Relaxed surfaces of Cu2SnBeS4 (I-4)

Miller indices refer to the conventional cell with roughly a = 5.3 Å, c = 10.3 Å. A slab's termination, or an adsorbate's site, needn't be the most stable one. Unless it was free, the lattice is the bulk crystal's, which may come from another functional.

A (101) slab (3 Be, 6 Cu, 12 S and 3 Sn atoms), relaxed in r2SCAN+rVV10 with the first 8 atoms held:
24
Lattice="5.2857 0 0 -2.6429 5.8321 0 0 0 27.8715" pbc="T T F"
Cu 2.643 3.437 11.852
S 1.309 1.632 12.26
Cu 0 5.754 13.03
S -1.462 4.102 13.687
Sn 0 2.239 14.208
S 3.977 0.307 14.865
Be 2.643 4.556 15.386
S 1.462 2.916 16.02
S 1.077 3.876 7.294
Cu 2.546 5.265 7.886
Cu 2.385 2.647 8.64
S 1.239 0.67 8.985
Sn 0.115 4.601 9.439
S 4.013 2.71 10.139
Be 0.011 1.092 10.714
S 1.456 5.312 11.333
Cu 2.619 1.016 16.579
S -1.378 5.066 16.972
Cu 0.036 3.42 17.77
S 3.906 1.694 18.32
Sn 2.64 5.603 19.022
Be 2.319 1.99 19.57
S 1.284 3.735 19.657
S 1.526 0.508 20.647

A (110) slab (6 Be, 12 Cu, 24 S and 6 Sn atoms), relaxed in r2SCAN+rVV10:
48
Lattice="7.4752 0 0 0 10.3978 0 0 0 25.4928" pbc="T T F"
Sn 1.193 4.419 6.904
S 5.402 1.612 7.133
S 1.715 6.74 7.172
Cu 4.741 10.25 8.014
S 3.814 3.863 8.826
Be 5.569 2.593 8.889
Be 1.715 7.695 8.928
S 0.083 9.074 8.86
S 7.253 3.878 9.023
S 3.465 8.954 9.117
Cu 1.802 3.054 9.402
Cu 5.522 8.298 9.35
Sn 7.458 0.069 10.821
S 5.495 1.497 10.789
Cu 7.473 5.221 10.817
Sn 3.7 5.264 10.773
S 1.738 6.688 10.814
Cu 3.752 10.391 10.812
S 1.974 1.465 11.027
S 5.692 6.694 10.966
Cu 5.61 2.677 12.737
S 0.108 3.867 12.666
Be 5.597 7.877 12.739
S 3.831 9.077 12.7
Be 1.878 2.678 12.754
S 3.644 3.878 12.793
Cu 1.865 7.876 12.756
S 7.367 9.066 12.827
S 1.783 1.495 14.527
S 5.501 6.664 14.465
Cu 0.003 0.022 14.676
Sn 3.775 0.065 14.72
S 5.738 1.489 14.679
Cu 3.724 5.192 14.68
Sn 0.017 5.268 14.672
S 1.98 6.696 14.704
Cu 1.953 3.099 16.143
Cu 5.673 8.253 16.091
S 4.01 3.755 16.375
S 0.223 9.077 16.47
Be 5.76 2.497 16.565
S 7.392 3.876 16.633
Be 1.906 7.792 16.604
S 3.662 9.062 16.666
Cu 2.735 5.051 17.478
S 5.76 1.541 18.321
S 2.074 6.811 18.359
Sn 6.282 9.618 18.589

A (101) slab (6 Be, 12 Cu, 24 S and 6 Sn atoms), relaxed in r2SCAN+rVV10 with the first 20 atoms held:
48
Lattice="6.403 0 0 -2.0395 9.6289 0 0 0 28.4156" pbc="T T F"
Cu 4.221 0.989 11.852
Cu 0 5.803 11.852
S 3.128 2.949 12.26
S -1.093 7.763 12.26
Cu 1.02 2.439 13.03
Cu 3.201 7.254 13.03
S 0.118 4.453 13.687
S 2.3 9.267 13.687
Sn 4.221 3.89 14.208
Sn 0 8.705 14.208
S 0.82 1.065 14.865
S 3.002 5.88 14.865
Be 5.241 0.527 15.386
Be 1.02 5.341 15.386
S 4.234 2.28 16.02
S 0.013 7.094 16.02
Cu 2.039 1.977 16.564
Cu 4.221 6.792 16.564
S 0.946 3.938 16.971
S 3.128 8.752 16.971
S 5.248 2.24 7.403
S 1.099 6.764 7.419
Cu 5.901 0.324 7.969
Cu -0.633 6.381 8.703
Cu 3.54 1.656 8.769
S 2.306 3.544 8.942
S 4.435 8.21 9.038
Sn 0.035 2.922 9.398
Sn 2.054 7.585 9.365
S 2.991 0.022 10.17
S 5.164 4.858 10.193
Be 3.147 4.373 10.647
Be -1.053 9.216 10.676
S 0.009 1.339 11.309
S 2.196 6.118 11.34
Cu 1.08 8.162 17.75
Cu 5.257 3.389 17.758
S 2.19 0.553 18.355
S 4.236 5.409 18.39
Sn 6.224 0.259 18.858
Sn 1.949 4.741 18.99
Be 3.067 1.872 19.62
S 0.669 6.76 19.588
S 5.065 2.166 19.722
Be -1.363 6.724 19.659
Cu 2.322 7.804 20.355
S 2.018 3.165 20.731
S 4.342 8.273 20.759

A (112) slab (4 Be, 8 Cu, 16 S and 4 Sn atoms), relaxed in r2SCAN+rVV10 with the first 16 atoms held:
32
Lattice="6.403 0 0 0 7.4752 0 0 0 24.3033" pbc="T T F"
S 0.946 1.779 10.175
S 4.339 3.846 10.335
S 0.82 5.696 10.35
S 4.234 7.367 10.481
Cu 2.039 0 11.094
Cu 5.241 1.869 11.094
Sn 2.039 3.738 11.094
Be 5.241 5.606 11.094
S 5.168 5.516 13.209
S 2.157 0.108 13.369
S 5.041 1.959 13.385
S 2.052 3.629 13.516
Sn 6.261 0 14.129
Be 3.059 1.869 14.129
Cu 6.261 3.738 14.129
Cu 3.059 5.606 14.129
S 3.101 5.528 7.167
S 0.12 0.123 7.285
S 3.025 2.004 7.324
S 0.049 3.639 7.427
Sn 4.209 0.021 8.001
Be 1.016 1.913 8.02
Cu 4.319 3.813 7.974
Cu 0.969 5.577 7.985
S 3.047 1.741 16.208
S 2.837 5.441 16.449
Cu 0.857 1.81 16.549
S 6.202 3.749 16.477
Cu 4.035 7.262 16.505
Be 0.851 5.446 16.603
S 6.254 7.259 16.607
Sn 3.961 3.549 17.756

A (123) slab (6 Be, 12 Cu, 24 S and 6 Sn atoms), relaxed in r2SCAN+rVV10 with the first 19 atoms held:
48
Lattice="6.403 0 0 -2.1817 11.6162 0 0 0 25.7621" pbc="T T F"
S 3.259 3.497 10.811
Cu 3.059 11.398 11.046
S -0.155 1.85 11.121
Sn -0.142 9.594 11.534
S 3.133 0.109 11.909
Be 3.059 7.79 12.022
S 3.961 9.688 12.295
Cu -0.142 5.986 12.51
S 1.077 7.898 12.763
Cu 3.059 4.182 12.999
S 4.066 6.251 13.074
Sn -0.142 2.378 13.487
S 0.951 4.509 13.862
Be 3.059 0.575 13.975
S 3.961 2.472 14.248
Cu 4.079 10.387 14.463
S 1.077 0.682 14.716
Cu 0.878 8.583 14.952
S 1.884 10.651 15.027
Sn 4.32 0.879 7.023
S 2.189 4.618 7.141
Cu 1.021 2.854 7.683
S 5.23 3.004 7.984
S 1.996 0.919 8.278
Be -1.213 10.859 8.622
S 3.204 10.901 8.784
S -0.188 9.104 9.1
Cu 2.033 9.098 9.144
Sn 2.072 5.117 9.425
Cu -1.134 7.132 9.631
Be 5.21 3.361 10.003
S 3.071 7.321 9.958
S -0.205 5.262 10.33
Cu 2.059 1.563 10.473
Sn 4.094 6.669 15.475
S -1.222 8.871 15.771
Be 0.822 4.783 15.978
S 1.72 6.772 16.089
Cu 3.945 3.112 16.52
S 5.261 5.03 16.736
Cu 0.894 1.466 16.943
S 1.839 3.466 17.106
Sn 1.894 11.334 17.385
Be -1.513 9.837 17.54
Cu 2.274 8.082 17.639
S 5.214 1.757 17.788
S -0.366 11.336 18.23
S 3.2 9.671 18.683

A (211) slab (5 Be, 10 Cu, 20 S and 5 Sn atoms), relaxed in r2SCAN+rVV10 with the first 16 atoms held:
40
Lattice="6.403 0 0 -0.1422 9.8415 0 0 0 26.3815" pbc="T T F"
Be 3.059 7.712 11.174
S 1.077 8.366 11.539
Sn 2.039 4.195 11.75
S 6.143 4.856 12.138
Cu 1.02 0.678 12.326
S 5.314 1.563 12.592
Cu 6.261 7.003 12.903
S 4.066 7.611 13.035
Be 5.241 3.486 13.479
S 3.259 4.139 13.844
Sn 4.079 9.81 14.055
S 1.922 0.63 14.443
Cu 3.059 6.293 14.631
S 0.951 7.177 14.897
Cu 2.039 2.776 15.208
S 6.248 3.384 15.34
Sn 3.752 1.65 7.545
S 1.886 3.343 7.542
S 0.975 0.265 7.95
S 6.247 6.266 8.364
Cu 1.75 5.221 8.669
Be 0.832 2.126 8.848
S 5.3 2.832 9.225
Sn -0.096 8.442 9.376
S 3.988 9.039 9.839
Cu 5.292 4.99 9.949
S 3.164 5.791 10.287
Cu 4.188 1.374 10.546
S 1.98 1.99 10.765
Be 0.945 9.126 15.904
S 5.266 9.699 16.19
Sn 6.271 5.588 16.387
Cu 4.925 2.011 16.48
S 3.969 6.268 16.791
Cu 3.607 8.434 17.118
S 3.077 2.799 17.272
Be 2.823 4.703 17.54
S 1.752 9.423 17.754
Cu 1.439 7.397 18.269
S 1.086 5.291 18.478

A (102) slab (6 Be, 12 Cu, 24 S and 6 Sn atoms), relaxed in r2SCAN+rVV10 with the first 16 atoms held:
48
Lattice="5.2857 0 0 0 14.828 0 0 0 23.8309" pbc="T T F"
S 3.951 5.45 10.846
Cu 0 3.584 11.033
Cu 0 7.291 11.033
Be 0 10.998 11.033
S 3.977 12.665 11.043
Sn 0 14.705 11.033
S 3.824 1.809 11.131
S 4.104 9.241 11.113
S 1.309 10.98 12.7
Be 2.643 1.7 12.887
S 1.334 3.366 12.896
Sn 2.643 5.407 12.887
Cu 2.643 9.114 12.887
Cu 2.643 12.821 12.887
S 1.181 7.339 12.984
S 1.462 14.771 12.966
Sn 0.19 3.643 7.009
S 4.063 9.182 7.159
S 3.978 1.646 7.32
S 4.05 13.101 7.267
S 3.715 5.419 7.383
Cu 4.841 11.15 7.749
Cu 4.898 7.226 7.824
Be 4.956 14.784 7.759
S 1.344 14.768 9.009
Cu 2.66 1.863 9.136
Be 2.65 5.349 9.147
Sn 2.678 9.153 9.113
Cu 2.712 12.875 9.055
S 1.356 7.103 9.197
S 1.385 3.7 9.274
S 1.213 11.135 9.269
S 3.935 1.722 14.536
S 3.971 8.878 14.741
Cu 0.083 3.484 14.814
Be 0.048 7.205 14.832
Sn 5.277 10.913 14.76
S 3.903 12.935 14.789
Cu 0.026 14.771 14.809
S 4.082 5.429 14.867
Cu 2.243 9.044 16.105
Be 2.327 12.846 16.083
Cu 2.206 5.283 16.152
S 1.197 7.198 16.493
S 1.338 14.473 16.637
S 1.232 3.431 16.745
S 1.485 11.07 16.652
Sn 2.924 1.602 16.869
